Relaxed structures from a DFT study of the fcc Cu(111) / 3 Si atoms per nm² / fcc Cu(111) junction

They can include metastable forms and reference structures, such as a clean host or a free molecule. Learned potentials proposed many of the starting structures, and made any amorphous part.

The stack (Cu118Si2), relaxed in r2SCAN under constraints:
120
Lattice="8.7585 0 0 -4.3793 7.5851 0 0 0 32" pbc="T T F"
Cu 2.92 0 6.5
Cu 7.299 0 6.5
Cu 0.73 1.264 6.5
Cu 5.109 1.264 6.5
Cu -1.46 2.528 6.5
Cu 2.92 2.528 6.5
Cu 0.73 3.793 6.5
Cu 5.109 3.793 6.5
Cu -1.46 5.057 6.5
Cu 2.92 5.057 6.5
Cu -3.649 6.321 6.5
Cu 0.73 6.321 6.5
Cu 1.46 0 8.564
Cu 5.839 0 8.564
Cu -0.73 1.264 8.564
Cu 3.649 1.264 8.564
Cu 1.46 2.528 8.564
Cu 5.839 2.528 8.564
Cu -0.73 3.793 8.564
Cu 3.649 3.793 8.564
Cu -2.92 5.057 8.564
Cu 1.46 5.057 8.564
Cu -0.73 6.321 8.564
Cu 3.649 6.321 8.564
Cu 0.001 0 10.626
Cu 4.383 0 10.618
Cu 2.191 1.266 10.62
Cu 6.572 1.263 10.622
Cu 0.005 2.528 10.616
Cu 4.383 2.527 10.626
Cu -2.186 3.794 10.62
Cu 2.192 3.791 10.619
Cu 0.005 5.059 10.626
Cu 4.384 5.057 10.617
Cu -2.188 6.32 10.621
Cu 2.193 6.322 10.622
Cu 2.91 0 12.669
Cu 7.298 0.003 12.699
Cu 0.73 1.266 12.686
Cu 5.115 1.258 12.689
Cu -1.447 2.541 12.671
Cu 2.923 2.525 12.692
Cu 0.738 3.796 12.685
Cu 5.116 3.791 12.684
Cu 2.934 5.045 12.67
Cu -1.453 5.059 12.69
Cu 0.737 6.329 12.689
Cu 5.109 6.318 12.684
Cu 5.825 2.517 14.736
Cu 1.471 5.082 14.736
Cu -2.909 7.572 14.736
Si 5.84 0.003 14.761
Cu 3.656 1.256 14.752
Cu 8.027 1.265 14.758
Cu 1.458 2.529 14.756
Cu -0.725 3.787 14.756
Cu 3.649 3.794 14.751
Cu -2.917 5.054 14.752
Cu -0.717 6.322 14.752
Cu 3.648 6.33 14.753
Cu 0.017 0.008 16.828
Cu 2.186 1.269 16.812
Cu 6.573 1.261 16.806
Si 0.001 2.522 16.803
Cu 4.371 2.539 16.829
Cu 2.179 3.789 16.813
Cu 6.572 3.781 16.812
Cu -0.009 5.029 16.829
Cu 4.379 5.057 16.813
Cu -2.187 6.317 16.813
Cu 2.188 6.324 16.809
Cu 0.004 7.582 16.808
Cu 2.918 0.001 18.873
Cu 0.727 1.268 18.875
Cu 5.112 1.26 18.878
Cu -1.456 2.523 18.866
Cu 2.932 2.526 18.896
Cu 0.725 3.782 18.875
Cu 5.112 3.793 18.88
Cu -1.472 5.066 18.895
Cu 2.915 5.052 18.875
Cu 0.724 6.315 18.88
Cu 5.105 6.32 18.881
Cu 2.909 7.57 18.894
Cu 1.459 -0.001 20.939
Cu -0.73 1.263 20.943
Cu 3.651 1.26 20.945
Cu 1.458 2.526 20.947
Cu 5.841 2.525 20.939
Cu -0.73 3.789 20.943
Cu 3.65 3.792 20.944
Cu 1.458 5.053 20.939
Cu 5.837 5.054 20.948
Cu -0.73 6.32 20.945
Cu 3.649 6.317 20.945
Cu 1.458 7.583 20.949
Cu 2.193 1.262 23
Cu 6.572 1.262 23
Cu 0.003 2.526 23
Cu 4.383 2.526 23
Cu -2.186 3.79 23
Cu 2.193 3.79 23
Cu 0.003 5.055 23
Cu 4.383 5.055 23
Cu -2.186 6.319 23
Cu 2.193 6.319 23
Cu -4.376 7.583 23
Cu 0.003 7.583 23
Cu 0.733 1.262 25.065
Cu 5.113 1.262 25.065
Cu -1.456 2.526 25.065
Cu 2.923 2.526 25.065
Cu 0.733 3.79 25.065
Cu 5.113 3.79 25.065
Cu -1.456 5.055 25.065
Cu 2.923 5.055 25.065
Cu -3.646 6.319 25.065
Cu 0.733 6.319 25.065
Cu -1.456 7.583 25.065
Cu 2.923 7.583 25.065

The stack (Cu118Si2), relaxed in r2SCAN under constraints:
120
Lattice="8.7585 0 0 -4.3793 7.5851 0 0 0 32" pbc="T T F"
Cu 2.92 0 6.5
Cu 7.299 0 6.5
Cu 0.73 1.264 6.5
Cu 5.109 1.264 6.5
Cu -1.46 2.528 6.5
Cu 2.92 2.528 6.5
Cu 0.73 3.793 6.5
Cu 5.109 3.793 6.5
Cu -1.46 5.057 6.5
Cu 2.92 5.057 6.5
Cu -3.649 6.321 6.5
Cu 0.73 6.321 6.5
Cu 1.46 0 8.564
Cu 5.839 0 8.564
Cu -0.73 1.264 8.564
Cu 3.649 1.264 8.564
Cu 1.46 2.528 8.564
Cu 5.839 2.528 8.564
Cu -0.73 3.793 8.564
Cu 3.649 3.793 8.564
Cu -2.92 5.057 8.564
Cu 1.46 5.057 8.564
Cu -0.73 6.321 8.564
Cu 3.649 6.321 8.564
Cu 2.194 1.263 10.619
Cu 6.573 1.263 10.619
Cu 0.006 2.529 10.623
Cu 4.385 2.528 10.623
Cu -2.185 3.794 10.619
Cu 2.194 3.794 10.619
Cu 0.004 5.058 10.622
Cu 4.383 5.058 10.622
Cu -2.187 6.321 10.619
Cu 2.192 6.321 10.619
Cu -4.375 7.584 10.622
Cu 0.004 7.584 10.622
Cu 2.925 0 12.683
Cu 7.305 0 12.683
Cu 0.741 1.262 12.685
Cu 5.121 1.262 12.685
Cu -1.453 2.529 12.676
Cu 2.927 2.529 12.676
Cu 0.741 3.796 12.685
Cu 5.12 3.796 12.685
Cu -1.454 5.058 12.683
Cu 2.925 5.058 12.683
Cu -3.644 6.321 12.693
Cu 0.735 6.321 12.693
Cu -0.717 1.276 14.736
Cu 3.662 1.276 14.736
Cu 1.472 2.529 14.745
Cu 5.852 2.529 14.745
Cu -0.717 3.782 14.736
Cu 3.662 3.782 14.736
Cu -2.916 5.059 14.761
Cu 1.464 5.059 14.761
Cu -0.748 6.321 14.751
Cu 3.631 6.322 14.75
Cu -2.916 7.584 14.761
Cu 1.464 7.584 14.761
Cu 2.206 1.255 16.817
Cu 6.585 1.256 16.817
Cu 0.017 2.529 16.816
Cu 4.396 2.529 16.816
Cu -2.173 3.803 16.817
Cu 2.206 3.803 16.817
Cu 0.006 5.066 16.815
Cu 4.385 5.066 16.815
Si -2.186 6.322 16.817
Si 2.194 6.322 16.817
Cu -4.373 7.578 16.815
Cu 0.006 7.578 16.815
Cu -0.713 1.276 18.897
Cu 3.667 1.276 18.897
Cu 1.476 2.529 18.888
Cu 5.856 2.529 18.888
Cu -0.713 3.783 18.897
Cu 3.666 3.783 18.897
Cu -2.913 5.061 18.873
Cu 1.466 5.061 18.873
Cu -0.746 6.322 18.883
Cu 3.634 6.322 18.883
Cu -2.913 7.583 18.874
Cu 1.466 7.583 18.873
Cu 2.922 0.001 20.948
Cu 7.301 0.001 20.948
Cu 0.737 1.263 20.946
Cu 5.116 1.263 20.946
Cu 0.737 3.796 20.946
Cu 5.116 3.796 20.946
Cu -1.458 5.058 20.948
Cu 2.922 5.058 20.948
Cu -3.648 6.322 20.941
Cu 0.731 6.322 20.94
Cu -1.456 2.53 20.953
Cu 2.923 2.53 20.953
Cu 4.375 0.002 23.003
Cu 8.755 0.002 23.003
Cu 2.186 1.266 23.003
Cu 6.565 1.266 23.003
Cu -0.004 2.53 23.003
Cu 4.375 2.53 23.003
Cu 2.186 3.794 23.003
Cu 6.565 3.794 23.003
Cu -0.004 5.059 23.003
Cu 4.375 5.059 23.003
Cu -2.193 6.323 23.003
Cu 2.186 6.323 23.003
Cu 1.456 0.002 25.068
Cu 5.835 0.002 25.068
Cu 3.646 1.266 25.068
Cu 8.025 1.266 25.068
Cu 1.456 2.53 25.068
Cu 5.835 2.53 25.068
Cu -0.734 3.794 25.068
Cu 3.646 3.794 25.068
Cu 1.456 5.059 25.068
Cu 5.835 5.059 25.068
Cu -0.734 6.323 25.068
Cu 3.646 6.323 25.068

The stack (Cu118Si2), relaxed in r2SCAN under constraints:
120
Lattice="8.7585 0 0 -4.3793 7.5851 0 0 0 32" pbc="T T F"
Cu 2.92 0 6.5
Cu 7.299 0 6.5
Cu 0.73 1.264 6.5
Cu 5.109 1.264 6.5
Cu -1.46 2.528 6.5
Cu 2.92 2.528 6.5
Cu 0.73 3.793 6.5
Cu 5.109 3.793 6.5
Cu -1.46 5.057 6.5
Cu 2.92 5.057 6.5
Cu -3.649 6.321 6.5
Cu 0.73 6.321 6.5
Cu 1.46 0 8.564
Cu 5.839 0 8.564
Cu -0.73 1.264 8.564
Cu 3.649 1.264 8.564
Cu 1.46 2.528 8.564
Cu 5.839 2.528 8.564
Cu -0.73 3.793 8.564
Cu 3.649 3.793 8.564
Cu -2.92 5.057 8.564
Cu 1.46 5.057 8.564
Cu -0.73 6.321 8.564
Cu 3.649 6.321 8.564
Cu 0.001 0.001 10.626
Cu 4.384 0.001 10.622
Cu 2.191 1.265 10.617
Cu 6.57 1.263 10.621
Cu 0.005 2.528 10.619
Cu 4.383 2.526 10.625
Cu -2.186 3.794 10.616
Cu 2.193 3.79 10.62
Cu 0.006 5.058 10.626
Cu 4.386 5.058 10.619
Cu -2.188 6.321 10.62
Cu 2.193 6.322 10.617
Cu 2.91 0.002 12.674
Cu 7.296 0 12.689
Cu 0.733 1.266 12.688
Cu 5.116 1.258 12.701
Cu -1.448 2.542 12.668
Cu 2.927 2.523 12.688
Cu 0.74 3.792 12.69
Cu 5.121 3.791 12.681
Cu 2.934 5.045 12.667
Cu -1.454 5.06 12.68
Cu -3.646 6.324 12.692
Cu 0.742 6.325 12.689
Cu 8.003 1.26 14.738
Cu 5.838 2.525 14.748
Cu -0.728 3.79 14.746
Cu 3.661 3.808 14.736
Cu -2.913 5.061 14.747
Cu 1.467 5.063 14.747
Cu -0.71 6.314 14.737
Cu 3.643 6.331 14.75
Cu 1.464 0.006 14.761
Si 5.835 -0.001 14.76
Cu 3.653 1.26 14.765
Cu 1.465 2.524 14.761
Cu 0.027 0.011 16.829
Cu 4.378 0 16.812
Si 2.197 1.265 16.81
Cu 6.565 1.26 16.812
Cu 0.01 2.518 16.814
Cu 4.367 2.54 16.83
Cu -2.183 3.79 16.815
Cu 2.201 3.789 16.814
Cu 0.004 5.039 16.829
Cu 4.39 5.065 16.816
Cu -2.176 6.328 16.816
Cu 2.194 6.328 16.811
Cu 1.476 0.004 18.878
Cu 3.653 1.262 18.871
Cu 8.019 1.264 18.895
Cu 1.473 2.522 18.868
Cu 5.845 2.528 18.884
Cu -0.722 3.785 18.892
Cu 3.665 3.81 18.901
Cu -2.907 5.057 18.886
Cu 1.473 5.056 18.885
Cu -0.712 6.306 18.895
Cu 3.657 6.326 18.885
Cu 1.464 7.584 18.889
Cu 2.926 0.001 20.947
Cu 0.735 1.264 20.945
Cu 5.111 1.264 20.944
Cu 2.923 2.527 20.945
Cu 0.738 3.789 20.942
Cu -3.644 6.323 20.943
Cu 7.302 0 20.952
Cu -1.458 2.528 20.952
Cu 5.116 3.792 20.951
Cu -1.455 5.056 20.95
Cu 2.924 5.059 20.952
Cu 0.736 6.32 20.952
Cu 0 0 23.005
Cu 4.38 0 23.005
Cu 2.19 1.265 23.005
Cu 6.569 1.265 23.005
Cu 0 2.529 23.005
Cu 4.38 2.529 23.005
Cu -2.189 3.793 23.005
Cu 2.19 3.793 23.005
Cu 0 5.057 23.005
Cu 4.38 5.057 23.005
Cu -2.189 6.321 23.005
Cu 2.19 6.321 23.005
Cu 1.46 0 25.069
Cu 5.839 0 25.069
Cu -0.729 1.265 25.069
Cu 3.65 1.265 25.069
Cu 1.46 2.529 25.069
Cu 5.839 2.529 25.069
Cu -0.729 3.793 25.069
Cu 3.65 3.793 25.069
Cu -2.919 5.057 25.069
Cu 1.46 5.057 25.069
Cu -0.729 6.321 25.069
Cu 3.65 6.321 25.069

The stack (Cu118Si2), relaxed in r2SCAN under constraints:
120
Lattice="8.7585 0 0 -4.3793 7.5851 0 0 0 32" pbc="T T F"
Cu 2.92 0 6.5
Cu 7.299 0 6.5
Cu 0.73 1.264 6.5
Cu 5.109 1.264 6.5
Cu -1.46 2.528 6.5
Cu 2.92 2.528 6.5
Cu 0.73 3.793 6.5
Cu 5.109 3.793 6.5
Cu -1.46 5.057 6.5
Cu 2.92 5.057 6.5
Cu -3.649 6.321 6.5
Cu 0.73 6.321 6.5
Cu 1.46 0 8.564
Cu 5.839 0 8.564
Cu -0.73 1.264 8.564
Cu 3.649 1.264 8.564
Cu 1.46 2.528 8.564
Cu 5.839 2.528 8.564
Cu -0.73 3.793 8.564
Cu 3.649 3.793 8.564
Cu -2.92 5.057 8.564
Cu 1.46 5.057 8.564
Cu -0.73 6.321 8.564
Cu 3.649 6.321 8.564
Cu -0.001 0.002 10.627
Cu 4.383 0.002 10.623
Cu 2.191 1.266 10.617
Cu 6.57 1.263 10.625
Cu 0.006 2.529 10.617
Cu 4.384 2.527 10.625
Cu -2.188 3.795 10.619
Cu 2.193 3.792 10.618
Cu 0.006 5.059 10.626
Cu 4.384 5.056 10.617
Cu -2.187 6.321 10.618
Cu 2.194 6.322 10.624
Cu 2.908 0.004 12.675
Cu 7.296 0.001 12.698
Cu 0.732 1.268 12.684
Cu 5.116 1.26 12.701
Cu -1.443 2.544 12.668
Cu 2.925 2.524 12.681
Cu 0.741 3.794 12.684
Cu 5.118 3.791 12.685
Cu 2.934 5.04 12.675
Cu -1.454 5.063 12.679
Cu 0.737 6.329 12.69
Cu 5.109 6.319 12.676
Cu 8.023 1.265 14.749
Cu 5.861 2.521 14.74
Cu -0.724 3.801 14.748
Cu -2.916 5.058 14.748
Cu 1.459 5.082 14.738
Cu -0.725 6.335 14.748
Cu 3.64 6.321 14.75
Cu -2.932 7.574 14.737
Si 5.839 0.004 14.763
Cu 3.653 1.262 14.762
Cu 1.465 2.53 14.761
Cu 3.653 3.784 14.761
Cu 2.899 0.009 16.829
Cu 7.295 0 16.809
Cu 0.738 1.265 16.82
Cu 5.108 1.268 16.807
Cu -1.446 2.541 16.833
Si 2.921 2.526 16.807
Cu 0.741 3.794 16.82
Cu 5.106 3.781 16.821
Cu 2.922 5.033 16.831
Cu -1.461 5.057 16.821
Cu 0.728 6.331 16.809
Cu 5.105 6.314 16.822
Cu 5.835 0.005 18.888
Cu 3.644 1.269 18.868
Cu 8.029 1.262 18.885
Cu 1.464 2.529 18.871
Cu 5.853 2.526 18.895
Cu -0.728 3.796 18.893
Cu 3.644 3.785 18.879
Cu 1.447 5.074 18.895
Cu 5.835 5.052 18.89
Cu -0.737 6.324 18.885
Cu 3.64 6.32 18.885
Cu -2.935 7.571 18.902
Cu 4.377 0.003 20.944
Cu 2.19 1.267 20.945
Cu 0.003 2.528 20.943
Cu 4.377 2.528 20.946
Cu 2.188 3.793 20.945
Cu 4.376 5.056 20.943
Cu 8.755 0 20.952
Cu 6.569 1.264 20.952
Cu -2.191 3.793 20.951
Cu -0.003 5.059 20.952
Cu -2.19 6.32 20.951
Cu 2.188 6.323 20.952
Cu 2.922 0.001 23.005
Cu 7.301 0.001 23.005
Cu 0.732 1.265 23.005
Cu 5.112 1.265 23.005
Cu -1.457 2.53 23.005
Cu 2.922 2.53 23.005
Cu 0.732 3.794 23.005
Cu 5.112 3.794 23.005
Cu -1.457 5.058 23.005
Cu 2.922 5.058 23.005
Cu -3.647 6.322 23.005
Cu 0.732 6.322 23.005
Cu 1.462 0.001 25.069
Cu 5.842 0.001 25.069
Cu -0.727 1.265 25.069
Cu 3.652 1.265 25.069
Cu 1.462 2.53 25.069
Cu 5.842 2.53 25.069
Cu -0.727 3.794 25.069
Cu 3.652 3.794 25.069
Cu -2.917 5.058 25.069
Cu 1.462 5.058 25.069
Cu -0.727 6.322 25.069
Cu 3.652 6.322 25.069

The stack (Cu118Si2), relaxed in r2SCAN under constraints:
120
Lattice="8.7585 0 0 -4.3793 7.5851 0 0 0 32" pbc="T T F"
Cu 2.92 0 6.5
Cu 7.299 0 6.5
Cu 0.73 1.264 6.5
Cu 5.109 1.264 6.5
Cu -1.46 2.528 6.5
Cu 2.92 2.528 6.5
Cu 0.73 3.793 6.5
Cu 5.109 3.793 6.5
Cu -1.46 5.057 6.5
Cu 2.92 5.057 6.5
Cu -3.649 6.321 6.5
Cu 0.73 6.321 6.5
Cu 1.46 0 8.564
Cu 5.839 0 8.564
Cu -0.73 1.264 8.564
Cu 3.649 1.264 8.564
Cu 1.46 2.528 8.564
Cu 5.839 2.528 8.564
Cu -0.73 3.793 8.564
Cu 3.649 3.793 8.564
Cu -2.92 5.057 8.564
Cu 1.46 5.057 8.564
Cu -0.73 6.321 8.564
Cu 3.649 6.321 8.564
Cu 0.004 0 10.62
Cu 4.384 0 10.619
Cu 2.194 1.264 10.627
Cu 6.573 1.264 10.627
Cu 0.004 2.528 10.62
Cu 4.384 2.528 10.62
Cu -2.18 3.79 10.622
Cu 2.199 3.79 10.622
Cu 0.007 5.057 10.614
Cu 4.386 5.057 10.614
Cu -2.18 6.323 10.622
Cu 2.199 6.323 10.622
Cu 2.927 0.004 12.695
Cu 7.307 0.003 12.695
Cu 0.715 1.264 12.685
Cu 5.094 1.264 12.685
Cu -1.452 2.524 12.695
Cu 2.927 2.525 12.695
Cu 0.748 3.803 12.669
Cu 5.127 3.803 12.669
Cu -1.442 5.056 12.679
Cu 2.937 5.057 12.679
Cu -3.631 6.31 12.669
Cu 0.748 6.31 12.669
Cu -0.716 3.783 14.748
Cu 3.663 3.783 14.748
Cu -2.905 5.056 14.747
Cu 1.474 5.056 14.747
Cu -0.716 6.33 14.748
Cu 3.663 6.33 14.748
Cu 1.465 0.008 14.751
Cu 5.844 0.009 14.751
Si -0.726 1.264 14.757
Si 3.653 1.264 14.757
Cu 1.465 2.519 14.751
Cu 5.844 2.519 14.751
Cu 2.921 0.002 16.81
Cu 7.3 0.002 16.81
Cu 0.712 1.264 16.819
Cu 5.092 1.264 16.819
Cu -1.459 2.525 16.81
Cu 2.921 2.526 16.81
Cu 0.736 3.804 16.832
Cu 5.115 3.804 16.832
Cu -1.458 5.056 16.822
Cu 2.921 5.057 16.822
Cu -3.643 6.309 16.832
Cu 0.736 6.309 16.832
Cu 1.455 0.002 18.881
Cu 5.834 0.002 18.881
Cu 3.641 1.264 18.892
Cu 8.021 1.264 18.892
Cu 1.455 2.526 18.881
Cu 5.834 2.526 18.881
Cu -0.736 3.79 18.886
Cu 3.643 3.79 18.885
Cu 1.457 5.056 18.899
Cu 5.836 5.056 18.899
Cu -0.736 6.323 18.885
Cu 3.643 6.323 18.886
Cu 4.377 0 20.949
Cu 8.757 0 20.949
Cu -0.002 2.528 20.949
Cu 4.377 2.528 20.949
Cu 2.187 3.79 20.949
Cu 6.566 3.79 20.949
Cu -0.006 5.057 20.948
Cu 4.373 5.056 20.948
Cu -2.192 6.323 20.949
Cu 2.187 6.323 20.949
Cu 2.185 1.264 20.95
Cu 6.565 1.264 20.95
Cu 2.92 0 23.006
Cu 7.299 0 23.006
Cu 0.73 1.264 23.006
Cu 5.109 1.264 23.006
Cu -1.46 2.528 23.006
Cu 2.92 2.528 23.006
Cu 0.73 3.792 23.006
Cu 5.109 3.792 23.006
Cu -1.46 5.057 23.006
Cu 2.92 5.057 23.006
Cu -3.649 6.321 23.006
Cu 0.73 6.321 23.006
Cu 1.46 0 25.07
Cu 5.839 0 25.07
Cu -0.73 1.264 25.07
Cu 3.65 1.264 25.07
Cu 1.46 2.528 25.07
Cu 5.839 2.528 25.07
Cu -0.73 3.792 25.07
Cu 3.65 3.792 25.07
Cu -2.919 5.057 25.07
Cu 1.46 5.057 25.07
Cu -0.73 6.321 25.07
Cu 3.65 6.321 25.07

The stack (Cu118Si2), relaxed in r2SCAN under constraints:
120
Lattice="8.7585 0 0 -4.3793 7.5851 0 0 0 32" pbc="T T F"
Cu 2.92 0 6.5
Cu 7.299 0 6.5
Cu 0.73 1.264 6.5
Cu 5.109 1.264 6.5
Cu -1.46 2.528 6.5
Cu 2.92 2.528 6.5
Cu 0.73 3.793 6.5
Cu 5.109 3.793 6.5
Cu -1.46 5.057 6.5
Cu 2.92 5.057 6.5
Cu -3.649 6.321 6.5
Cu 0.73 6.321 6.5
Cu 1.46 0 8.564
Cu 5.839 0 8.564
Cu -0.73 1.264 8.564
Cu 3.649 1.264 8.564
Cu 1.46 2.528 8.564
Cu 5.839 2.528 8.564
Cu -0.73 3.793 8.564
Cu 3.649 3.793 8.564
Cu -2.92 5.057 8.564
Cu 1.46 5.057 8.564
Cu -0.73 6.321 8.564
Cu 3.649 6.321 8.564
Cu 4.382 -0.001 10.622
Cu 2.195 1.265 10.621
Cu 6.572 1.264 10.621
Cu 0.001 2.53 10.622
Cu 4.381 2.53 10.62
Cu -2.189 3.791 10.621
Cu 2.192 3.792 10.621
Cu 0.006 5.058 10.621
Cu 4.383 5.056 10.621
Cu -2.188 6.323 10.622
Cu 2.191 6.322 10.62
Cu -4.379 7.583 10.621
Cu 2.926 0.002 12.685
Cu 7.302 0 12.689
Cu 0.737 1.262 12.672
Cu 5.112 1.267 12.678
Cu -1.456 2.528 12.685
Cu 2.926 2.53 12.689
Cu 0.737 3.795 12.685
Cu 5.113 3.792 12.689
Cu -1.453 5.055 12.672
Cu 2.923 5.06 12.678
Cu -3.645 6.321 12.685
Cu 0.737 6.322 12.689
Cu 5.831 0.017 14.749
Cu -0.715 1.263 14.74
Cu 1.454 2.517 14.739
Cu -0.727 3.791 14.749
Cu 3.641 3.809 14.749
Cu -2.904 5.055 14.74
Cu -0.736 6.31 14.739
Cu -2.917 7.583 14.749
Cu 3.653 1.266 14.761
Cu 5.839 2.526 14.76
Cu 1.463 5.059 14.761
Cu 3.649 6.318 14.759
Cu 0.731 1.256 16.822
Si 5.109 1.264 16.81
Cu 2.921 2.532 16.819
Cu 7.293 2.514 16.82
Cu 0.738 3.792 16.82
Cu 5.1 3.787 16.819
Cu -1.459 5.049 16.822
Si 2.919 5.056 16.809
Cu 0.732 6.325 16.819
Cu 5.103 6.306 16.82
Cu -1.451 7.584 16.82
Cu 2.91 7.58 16.819
Cu 5.816 0.024 18.882
Cu -0.726 1.263 18.898
Cu 3.64 1.271 18.873
Cu 1.443 2.519 18.897
Cu 5.826 2.529 18.874
Cu -0.736 3.789 18.888
Cu 3.626 3.817 18.882
Cu -2.916 5.056 18.898
Cu 1.45 5.064 18.873
Cu -0.746 6.311 18.897
Cu 3.636 6.322 18.874
Cu -2.925 7.581 18.887
Cu 4.371 0.003 20.947
Cu 2.185 1.265 20.945
Cu 6.56 1.267 20.947
Cu 4.37 2.532 20.939
Cu 2.181 3.795 20.947
Cu 6.561 3.791 20.945
Cu -0.005 5.057 20.945
Cu 4.37 5.059 20.947
Cu 2.181 6.324 20.939
Cu 4.371 7.584 20.945
Cu -0.009 2.53 20.953
Cu -2.198 6.323 20.953
Cu 2.917 0.002 23.003
Cu 7.296 0.002 23.003
Cu 0.727 1.266 23.003
Cu 5.107 1.266 23.003
Cu 2.917 2.53 23.003
Cu 7.296 2.53 23.003
Cu 0.727 3.794 23.003
Cu 5.107 3.794 23.003
Cu -1.462 5.058 23.003
Cu 2.917 5.058 23.003
Cu 0.727 6.323 23.003
Cu 5.107 6.323 23.003
Cu 1.457 0.002 25.067
Cu 5.836 0.002 25.067
Cu 3.647 1.266 25.067
Cu 8.026 1.266 25.067
Cu 1.457 2.53 25.067
Cu 5.836 2.53 25.067
Cu -0.732 3.794 25.067
Cu 3.647 3.794 25.067
Cu 1.457 5.058 25.067
Cu 5.836 5.058 25.067
Cu -0.732 6.323 25.067
Cu 3.647 6.323 25.067

The stack (Cu118Si2), relaxed in r2SCAN under constraints:
120
Lattice="8.7585 0 0 -4.3793 7.5851 0 0 0 32" pbc="T T F"
Cu 2.92 0 6.5
Cu 7.299 0 6.5
Cu 0.73 1.264 6.5
Cu 5.109 1.264 6.5
Cu -1.46 2.528 6.5
Cu 2.92 2.528 6.5
Cu 0.73 3.793 6.5
Cu 5.109 3.793 6.5
Cu -1.46 5.057 6.5
Cu 2.92 5.057 6.5
Cu -3.649 6.321 6.5
Cu 0.73 6.321 6.5
Cu 1.46 0 8.564
Cu 5.839 0 8.564
Cu -0.73 1.264 8.564
Cu 3.649 1.264 8.564
Cu 1.46 2.528 8.564
Cu 5.839 2.528 8.564
Cu -0.73 3.793 8.564
Cu 3.649 3.793 8.564
Cu -2.92 5.057 8.564
Cu 1.46 5.057 8.564
Cu -0.73 6.321 8.564
Cu 3.649 6.321 8.564
Cu 0.004 0 10.618
Cu 4.384 0 10.618
Cu 2.194 1.264 10.625
Cu 6.574 1.264 10.625
Cu 0.004 2.529 10.618
Cu 4.383 2.529 10.618
Cu -2.181 3.791 10.622
Cu 2.199 3.791 10.622
Cu 0.005 5.057 10.617
Cu 4.385 5.057 10.617
Cu -2.18 6.323 10.622
Cu 2.199 6.323 10.622
Cu 2.926 0.004 12.693
Cu 7.305 0.004 12.693
Cu 0.714 1.264 12.681
Cu 5.093 1.264 12.681
Cu -1.453 2.525 12.693
Cu 2.926 2.525 12.693
Cu 0.747 3.802 12.671
Cu 5.127 3.802 12.671
Cu -1.444 5.057 12.685
Cu 2.935 5.057 12.685
Cu -3.632 6.312 12.671
Cu 0.747 6.312 12.671
Cu 1.467 0.009 14.75
Cu 5.846 0.009 14.75
Cu 1.467 2.519 14.75
Cu 5.846 2.519 14.75
Cu -0.721 3.782 14.747
Cu 3.658 3.782 14.747
Cu -2.911 5.057 14.745
Cu 1.468 5.057 14.745
Cu -0.721 6.331 14.747
Cu 3.658 6.332 14.747
Si -0.725 1.264 14.756
Si 3.654 1.264 14.755
Cu 0.011 0.003 16.809
Cu 4.39 0.003 16.809
Cu 2.219 1.264 16.822
Cu 6.598 1.264 16.822
Cu 0.011 2.526 16.81
Cu 4.39 2.525 16.809
Cu -2.185 3.803 16.827
Cu 2.194 3.803 16.827
Cu 0.01 5.057 16.813
Cu 4.389 5.057 16.813
Cu -2.185 6.31 16.827
Cu 2.194 6.31 16.827
Cu 1.474 0.002 18.88
Cu 5.854 0.002 18.88
Cu -0.712 1.264 18.892
Cu 3.667 1.264 18.892
Cu 1.474 2.526 18.881
Cu 5.854 2.526 18.88
Cu -0.715 3.791 18.882
Cu 3.664 3.791 18.881
Cu -2.908 5.057 18.895
Cu 1.471 5.057 18.895
Cu -0.715 6.322 18.881
Cu 3.665 6.322 18.881
Cu 2.929 -0.001 20.947
Cu 0.742 1.264 20.949
Cu 5.121 1.264 20.949
Cu -1.45 2.529 20.947
Cu 2.929 2.529 20.947
Cu 0.739 3.79 20.947
Cu 5.118 3.79 20.947
Cu -1.448 5.056 20.946
Cu 2.931 5.057 20.946
Cu -3.64 6.323 20.947
Cu 0.739 6.323 20.947
Cu 2.929 7.584 20.947
Cu 0.005 0 23.003
Cu 4.384 0 23.003
Cu 2.194 1.264 23.003
Cu 6.574 1.264 23.003
Cu 0.005 2.528 23.003
Cu 4.384 2.528 23.003
Cu -2.185 3.792 23.003
Cu 2.194 3.792 23.003
Cu 0.005 5.057 23.003
Cu 4.384 5.057 23.003
Cu -2.185 6.321 23.003
Cu 2.194 6.321 23.003
Cu 1.464 0 25.068
Cu 5.844 0 25.068
Cu -0.725 1.264 25.068
Cu 3.654 1.264 25.068
Cu 1.464 2.528 25.068
Cu 5.844 2.528 25.068
Cu -0.725 3.792 25.068
Cu 3.654 3.792 25.068
Cu -2.915 5.057 25.068
Cu 1.465 5.057 25.068
Cu -0.725 6.321 25.068
Cu 3.654 6.321 25.068
